Relaxed structures from a DFT study of Pt on Ga's site in InGaZnO4 (P2/m); Ga and Zn ordered in rows

They can include metastable forms, forms that only their symmetry keeps from distorting, and reference structures, such as a clean host or a free molecule. Many lattices were held, and may come from another functional. Learned potentials proposed many of the starting structures, and made any amorphous part.

A supercell with the defect (23 Ga, 24 In, 96 O, 1 Pt and 24 Zn atoms, charge +1), relaxed in r2SCAN:
168
Lattice="-6.6269 -7.6318 8.5523 -6.6422 7.5823 -8.6074 -3.3892 -9.5682 -8.6349" pbc="T T T"
O -9.839 -2.157 -14.947
O -13.346 -5.81 -12.822
O -6.686 -5.786 -12.788
O -8.325 -2.954 -12.767
O -10 -5.781 -12.677
O -11.646 -2.941 -12.7
O -8.336 2.801 -12.694
In -11.682 -4.855 -11.673
In -6.685 -1.961 -11.66
In -8.349 0.892 -11.682
In -8.347 -4.848 -11.648
In -10.014 -2.018 -11.639
O -11.725 -6.771 -10.662
O -6.706 -3.879 -10.652
O -8.384 -1.013 -10.682
O -8.351 -6.743 -10.53
O -10.019 -3.902 -10.536
Zn -11.706 -6.747 -8.687
Zn -5.099 -6.627 -8.703
Zn -6.706 -3.821 -8.677
Zn -8.354 -0.989 -8.692
Ga -6.682 -9.572 -8.603
Ga -8.378 -6.721 -8.592
Ga -10.029 -3.877 -8.591
Ga -5.034 -0.981 -8.601
Ga -6.678 1.849 -8.603
Ga -8.315 4.684 -8.59
O -13.443 -7.736 -8.368
O -6.743 -7.682 -8.366
O -8.401 -4.835 -8.403
O -10.053 -1.989 -8.431
O -6.698 3.729 -8.393
O -9.986 -7.653 -8.303
O -11.64 -4.808 -8.308
O -4.988 -4.714 -8.331
O -6.647 -1.886 -8.308
O -8.289 0.94 -8.3
O -13.335 -9.658 -6.484
O -6.686 -9.575 -6.451
O -15.149 -6.793 -6.479
O -8.402 -6.722 -6.461
O -10.054 -3.881 -6.469
O -11.689 -1.043 -6.476
O -9.935 -9.55 -6.371
O -11.645 -6.711 -6.377
O -13.286 -3.858 -6.372
O -3.404 -3.791 -6.443
O -5.052 -0.991 -6.446
O -6.693 1.834 -6.442
O -8.332 4.664 -6.429
O -5.036 -6.46 -6.345
O -6.651 -3.754 -6.348
O -8.29 -0.949 -6.341
O -9.924 1.881 -6.336
O -4.898 4.688 -6.301
Ga -8.31 -10.509 -6.174
Pt -3.539 -7.785 -6.199
Ga -10.008 -7.664 -6.174
Ga -11.659 -4.82 -6.176
Ga -14.855 -10.668 -6.137
Zn -11.618 -10.561 -6.092
Zn -5.023 -10.57 -6.065
Zn -13.347 -7.728 -6.122
Zn -6.695 -7.623 -6.085
Zn -8.339 -4.781 -6.074
Ga -5.022 -4.628 -6.087
Zn -9.985 -1.947 -6.07
Ga -6.669 -1.881 -6.131
Ga -8.304 0.929 -6.137
Zn -3.343 -1.868 -6.032
Zn -4.992 0.935 -6.031
Zn -6.629 3.753 -6.025
O -8.331 -10.52 -4.237
O -13.325 -7.675 -4.155
O -10.008 -7.666 -4.24
O -3.465 -7.724 -4.199
O -11.651 -4.821 -4.241
O -5.015 -4.74 -4.163
O -13.291 -1.97 -4.23
O -6.651 -1.914 -4.188
O -8.296 0.923 -4.192
O -9.986 -13.38 -4.127
O -11.632 -10.528 -4.117
O -6.654 -7.634 -4.115
O -8.294 -4.776 -4.099
O -9.945 -1.932 -4.092
O -3.32 -1.903 -4.053
O -11.596 0.906 -4.098
O -4.961 0.946 -4.049
In -11.657 -12.441 -3.104
In -8.349 -12.43 -3.118
In -9.993 -9.569 -3.111
In -6.68 -9.565 -3.098
In -11.661 -6.722 -3.124
In -8.339 -6.701 -3.109
In -13.3 -3.878 -3.121
In -9.979 -3.857 -3.099
In -11.618 -1.012 -3.088
In -8.302 -0.98 -3.068
In -1.668 -0.968 -3.053
In -9.958 1.856 -3.084
In -5.051 -6.682 -3.049
In -6.669 -3.818 -3.046
In -3.348 -3.821 -3.036
In -4.986 -0.966 -3.038
In -6.639 1.874 -3.034
In -3.312 1.885 -3.041
O -11.674 -14.369 -2.104
O -6.72 -11.491 -2.074
O -8.35 -8.617 -2.102
O -10.012 -5.776 -2.102
O -3.376 -5.77 -2.075
O -11.656 -2.934 -2.097
O -8.391 -14.361 -1.962
O -9.972 -11.476 -1.986
O -11.66 -8.617 -1.999
O -5.033 -8.61 -1.953
O -13.313 -5.781 -2
O -5.016 -2.876 -2.028
O -6.66 -0.037 -2.031
O -6.684 -5.739 -1.947
O -8.322 -2.886 -1.947
O -1.673 -2.876 -1.926
O -9.952 -0.025 -1.945
O -3.3 -0.006 -1.901
Ga -8.406 -14.361 -0.064
Zn -6.704 -11.476 -0.095
Ga -10.008 -11.449 -0.05
Zn -8.329 -8.599 -0.121
Zn -9.972 -5.77 -0.125
Zn -3.353 -5.741 -0.082
Zn -11.604 -2.957 -0.118
Zn -4.978 -2.872 -0.051
Zn -13.227 -0.172 -0.138
Zn -6.616 -0.028 -0.053
Ga -5.035 -8.613 -0.009
Ga -6.67 -5.746 -0.002
Ga -8.31 -2.901 -0.007
Ga -9.946 -0.066 -0.014
O -10.04 -9.571 0.136
O -11.685 -6.734 0.146
O -8.419 -12.488 0.215
O -5.057 -6.725 0.179
O -6.689 -3.862 0.195
O -8.326 -1.016 0.197
O -10.053 -15.342 0.309
O -6.642 -9.541 0.289
O -8.271 -6.676 0.292
O -9.899 -3.848 0.289
O -3.281 -3.813 0.311
O -11.518 -1.026 0.26
O -1.693 -1.011 0.252
O -4.898 -0.929 0.344
O -6.679 -5.76 2.143
O -8.323 -2.918 2.144
O -8.256 -8.568 2.241
O -9.902 -5.745 2.249
O -4.902 -2.833 2.265
Ga -6.653 -9.549 2.436
Ga -8.283 -6.691 2.435
Zn -8.373 -12.385 2.496
Zn -4.985 -6.695 2.525
Ga -9.904 -3.878 2.452
Zn -6.613 -3.821 2.523
Ga -3.306 -3.824 2.472
O -8.292 -6.697 4.381
In -6.636 -5.739 5.483
O -6.65 -7.651 6.519
